Relaxed point defects in Ge4Se3S (Pm)

Each is one defect in a periodic cell, named by the atoms that it adds and removes. Nearby atoms may have rearranged, and its site needn't be the most stable one. Unless it was free, the lattice is the bulk crystal's, which may come from another functional.

Se in place of one Ge atom (Ge23S6Se19, charge +2), relaxed in r2SCAN+rVV10:
48
Lattice="-9.0535 3.7514 0.0177 0 11.2543 0 4.5687 0 -10.8532" pbc="T T T"
Ge 4.535 3.714 -10.837
Ge 4.489 7.386 -10.822
Ge 4.473 11.215 -10.803
S -2.963 5.609 -10.529
S 1.69 5.579 -10.467
S -2.938 9.342 -10.5
S 1.701 9.34 -10.471
S -3.016 13.076 -10.54
S 1.669 1.834 -10.444
Se -0.695 3.717 -8.495
Se -0.697 7.487 -8.463
Se -0.657 11.241 -8.494
Se -5.132 3.735 -8.291
Se -5.16 7.463 -8.341
Se -5.166 11.232 -8.333
Ge -2.408 5.596 -8.206
Ge -2.385 9.41 -8.177
Ge -2.363 13.089 -8.215
Ge 2.187 1.857 -8.083
Ge 2.212 5.596 -8.11
Ge 2.216 9.378 -8.126
Ge 0.914 7.527 -5.993
Ge 1.193 3.758 -5.534
Ge -3.224 7.487 -5.386
Ge 1.216 11.242 -5.406
Se -0.597 5.573 -5.334
Ge -3.407 11.343 -5.276
Se -0.581 9.473 -5.237
Se -0.468 1.903 -5.132
Se -4.923 9.327 -5.086
Se -3.504 3.757 -4.928
Se -4.982 5.623 -4.822
Se -5.321 12.923 -4.539
Se -7.177 11.333 -3.348
Se -7.275 7.573 -2.997
Se -2.658 7.539 -2.929
Se -7.472 3.841 -2.794
Se -2.57 3.9 -2.765
Ge -0.771 5.854 -2.842
Se -2.647 11.302 -2.845
Ge -5.589 9.444 -2.651
Ge -0.956 9.418 -2.701
Ge -0.901 1.875 -2.632
Ge -5.786 5.672 -2.275
Ge -5.95 13.221 -1.947
Ge -4.421 11.188 -0.053
Ge -4.407 3.67 0.006
Ge -4.373 7.441 -0.027

Se in place of one Ge atom (Ge23S6Se19, charge +1, atomic moments summing to 0.7 μB), loosely relaxed in r2SCAN+rVV10:
48
Lattice="-9.0535 3.7514 0.0177 0 11.2543 0 4.5687 0 -10.8532" pbc="T T T"
Ge 0.081 3.674 -10.824
Ge 4.563 11.201 -10.85
S 1.641 1.841 -10.487
S -2.917 5.576 -10.481
S 1.616 5.576 -10.504
S -2.905 9.337 -10.451
S 1.634 9.323 -10.485
S -2.917 13.069 -10.548
Se -5.157 3.717 -8.379
Se -0.645 3.716 -8.413
Se -5.182 7.476 -8.409
Se -0.663 7.465 -8.428
Se -5.175 11.238 -8.413
Se -0.627 11.234 -8.428
Ge 2.19 5.61 -8.171
Ge -2.324 13.095 -8.188
Ge 2.188 1.845 -8.149
Ge -2.371 5.599 -8.15
Ge -2.341 9.37 -8.125
Ge 2.191 9.359 -8.147
Ge 1.091 7.519 -5.607
Ge -3.427 7.509 -5.444
Ge 1.262 11.209 -5.388
Ge -3.324 11.291 -5.363
Ge 1.323 3.763 -5.316
Se -0.549 5.607 -5.212
Se -0.352 1.887 -5.084
Se -3.433 3.527 -5.076
Se -5.327 5.866 -5.096
Se -0.527 9.421 -5.129
Se -5.009 9.463 -5.076
Se -5.068 13.086 -4.76
Se -7.33 11.302 -3.054
Se -2.775 7.542 -2.976
Se -2.664 3.775 -2.863
Se -2.662 11.302 -2.9
Se -7.384 3.853 -2.832
Se -7.346 7.654 -2.804
Ge -0.978 5.781 -2.74
Ge -0.917 1.854 -2.602
Ge -5.676 5.762 -2.594
Ge -1.041 9.381 -2.629
Ge -5.61 9.513 -2.581
Ge -5.864 13.229 -2.117
Ge -9.023 7.434 -0.006
Ge -4.49 7.434 -0.032
Ge 0.012 7.4 -0.027
Ge -4.459 11.172 -0.011

Ge in place of one S atom (Ge25S5Se18, charge -2), loosely relaxed in r2SCAN+rVV10:
48
Lattice="-9.0535 3.7514 0.0177 0 11.2543 0 4.5687 0 -10.8532" pbc="T T T"
Ge -0.009 3.698 -10.763
Ge -0.001 11.213 -10.809
Ge -0.045 7.433 -10.734
Ge -2.893 5.597 -10.59
S 1.574 1.832 -10.481
S 1.521 5.607 -10.453
S 1.517 9.335 -10.467
S -2.869 9.377 -10.434
S -2.86 13.059 -10.443
Se -5.191 3.707 -8.489
Se -5.207 7.51 -8.5
Se -5.23 11.249 -8.436
Se -0.601 3.707 -8.31
Se -0.636 7.507 -8.286
Se -0.638 11.241 -8.336
Ge -2.323 5.601 -8.193
Ge 2.132 9.394 -8.16
Ge 2.217 1.861 -8.137
Ge 2.158 5.612 -8.134
Ge -2.357 9.372 -8.068
Ge -2.337 13.127 -8.092
Ge -3.404 3.855 -5.594
Ge -3.392 7.422 -5.551
Ge -3.412 11.268 -5.473
Ge 1.263 7.506 -5.385
Ge 1.266 11.288 -5.354
Ge 1.305 3.739 -5.309
Se -5.035 5.645 -5.125
Se -0.404 5.635 -5.051
Se -5.063 9.376 -5.121
Se -0.431 9.398 -5.125
Se -5.057 13.172 -5.103
Se -0.429 1.9 -5.031
Se -2.772 3.801 -3.046
Se -2.792 7.536 -3.028
Se -2.769 11.291 -3
Se -7.226 11.288 -2.875
Se -7.323 3.732 -2.831
Se -7.305 7.604 -2.805
Ge -1.13 1.956 -2.582
Ge -1.116 5.671 -2.571
Ge -5.536 9.406 -2.608
Ge -1.085 9.396 -2.638
Ge -5.564 13.204 -2.594
Ge -5.922 5.673 -1.758
Ge 0.027 3.77 -0.131
Ge 0.045 11.135 -0.105
Ge -8.946 11.2 -0.01

Ge in place of one S atom (Ge25S5Se18, charge -1, atomic moments summing to 0.6 μB), loosely relaxed in r2SCAN+rVV10:
48
Lattice="-9.0535 3.7514 0.0177 0 11.2543 0 4.5687 0 -10.8532" pbc="T T T"
Ge 0.024 7.458 -10.812
Ge 0.038 11.21 -10.838
Ge -2.912 5.573 -10.636
S 1.611 1.831 -10.492
S 1.552 5.608 -10.463
S 1.561 9.337 -10.464
S -2.902 9.378 -10.442
S -2.894 13.031 -10.434
Se -5.197 3.691 -8.459
Se -5.211 7.512 -8.472
Se -0.631 3.726 -8.388
Se -0.667 7.487 -8.356
Se -5.225 11.232 -8.415
Se -0.63 11.231 -8.37
Ge -2.354 5.604 -8.162
Ge 2.203 1.858 -8.149
Ge 2.138 5.614 -8.125
Ge -2.355 9.369 -8.078
Ge 2.137 9.367 -8.13
Ge -2.322 13.119 -8.081
Ge -3.397 3.853 -5.527
Ge -3.409 7.444 -5.507
Ge -3.388 11.265 -5.462
Ge 1.231 7.52 -5.386
Ge 1.256 11.299 -5.374
Ge 1.29 3.738 -5.329
Se -0.448 1.904 -5.059
Se -5.06 9.386 -5.1
Se -0.443 9.416 -5.093
Se -5.039 13.17 -5.112
Se -5.029 5.649 -5.048
Se -0.419 5.632 -5.049
Se -2.761 3.806 -3.013
Se -2.787 7.549 -2.998
Se -2.77 11.3 -2.99
Se -7.231 11.298 -2.895
Se -7.319 3.738 -2.846
Se -7.317 7.605 -2.814
Ge -1.109 1.954 -2.601
Ge -1.106 5.684 -2.573
Ge -5.556 9.414 -2.593
Ge -1.097 9.416 -2.611
Ge -5.559 13.207 -2.606
Ge -5.928 5.676 -1.812
Ge -4.52 3.69 0.008
Ge -9.007 7.544 -0.045
Ge -9.009 11.187 -0.002
Ge -8.992 14.827 -0.029

Ge in place of one Se atom (Ge25S6Se17, charge -2), loosely relaxed in r2SCAN+rVV10:
48
Lattice="-9.0535 3.7514 0.0177 0 11.2543 0 4.5687 0 -10.8532" pbc="T T T"
Ge 4.527 7.456 -10.801
Ge 0.092 3.661 -10.711
Ge -4.483 14.937 -10.724
S 1.665 5.586 -10.556
S 1.684 1.818 -10.475
S 1.678 9.361 -10.507
S -2.94 5.573 -10.388
S -2.964 9.348 -10.45
S -2.966 13.075 -10.393
Se -0.615 7.505 -8.502
Se -0.627 11.224 -8.451
Se -5.223 7.506 -8.385
Se -5.209 3.722 -8.28
Ge -0.68 3.74 -8.341
Se -5.265 11.207 -8.346
Ge 2.083 5.578 -8.222
Ge 2.146 1.903 -8.144
Ge -2.284 5.626 -8.06
Ge -2.288 9.362 -8.147
Ge 2.107 9.356 -8.127
Ge -2.304 13.121 -8.063
Ge 0.814 3.76 -6.3
Ge -3.355 3.778 -5.42
Ge -3.346 7.531 -5.382
Ge 1.217 7.493 -5.358
Ge 1.211 11.292 -5.37
Ge -3.332 11.254 -5.346
Se -0.543 1.829 -5.154
Se -0.554 5.729 -5.155
Se -5 5.654 -4.991
Se -5.04 9.402 -4.954
Se -0.441 9.404 -5.032
Se -5.011 13.149 -4.975
Se -7.307 3.81 -2.854
Se -2.717 3.797 -2.947
Se -7.314 7.537 -2.917
Se -2.72 7.538 -2.874
Se -2.719 11.313 -2.85
Se -7.325 11.289 -2.842
Ge -0.995 5.648 -2.659
Ge -0.99 1.973 -2.64
Ge -5.667 5.747 -2.485
Ge -5.702 9.346 -2.462
Ge -1.049 9.43 -2.54
Ge -5.622 13.193 -2.475
Ge -4.439 7.447 -0.114
Ge -4.44 11.199 -0.05
Ge -9.039 7.406 0.007

Ge in place of one Se atom (Ge25S6Se17, charge -1, atomic moments summing to 0.6 μB), relaxed in r2SCAN+rVV10:
48
Lattice="-9.0535 3.7514 0.0177 0 11.2543 0 4.5687 0 -10.8532" pbc="T T T"
Ge 4.494 7.455 -10.835
Ge 4.516 11.189 -10.758
Ge 0.075 3.714 -10.734
S 1.656 1.877 -10.458
S 1.662 5.583 -10.532
S -2.982 9.358 -10.483
S 1.682 9.368 -10.512
S -2.968 5.568 -10.401
S -3.003 13.088 -10.43
Se -0.652 7.533 -8.529
Se -0.67 11.23 -8.514
Se -5.214 7.507 -8.384
Se -5.237 11.243 -8.353
Se -5.196 3.725 -8.284
Ge -0.697 3.746 -8.306
Ge 2.135 5.611 -8.175
Ge -2.343 9.384 -8.179
Ge 2.169 1.891 -8.103
Ge -2.255 5.657 -8.137
Ge 2.113 9.368 -8.13
Ge -2.3 13.113 -8.142
Ge 0.836 3.748 -6.232
Ge -3.35 3.769 -5.351
Ge -3.373 7.507 -5.382
Ge 1.25 7.501 -5.363
Ge 1.209 11.273 -5.398
Ge -3.329 11.228 -5.29
Se -0.549 1.821 -5.177
Se -0.52 5.713 -5.169
Se -0.451 9.383 -5.065
Se -5.018 5.64 -4.928
Se -5.037 9.38 -4.909
Se -4.986 13.127 -4.898
Se -7.35 3.807 -2.858
Se -2.681 3.779 -2.915
Se -7.335 7.527 -2.899
Se -2.683 7.516 -2.908
Se -7.325 11.277 -2.829
Se -2.673 11.3 -2.827
Ge -0.962 5.633 -2.674
Ge -0.941 1.962 -2.647
Ge -1.005 9.401 -2.567
Ge -5.703 5.72 -2.436
Ge -5.707 9.34 -2.422
Ge -5.668 13.2 -2.435
Ge -4.414 7.455 -0.139
Ge -4.41 11.226 -0.112
Ge 0.002 3.669 -0.041
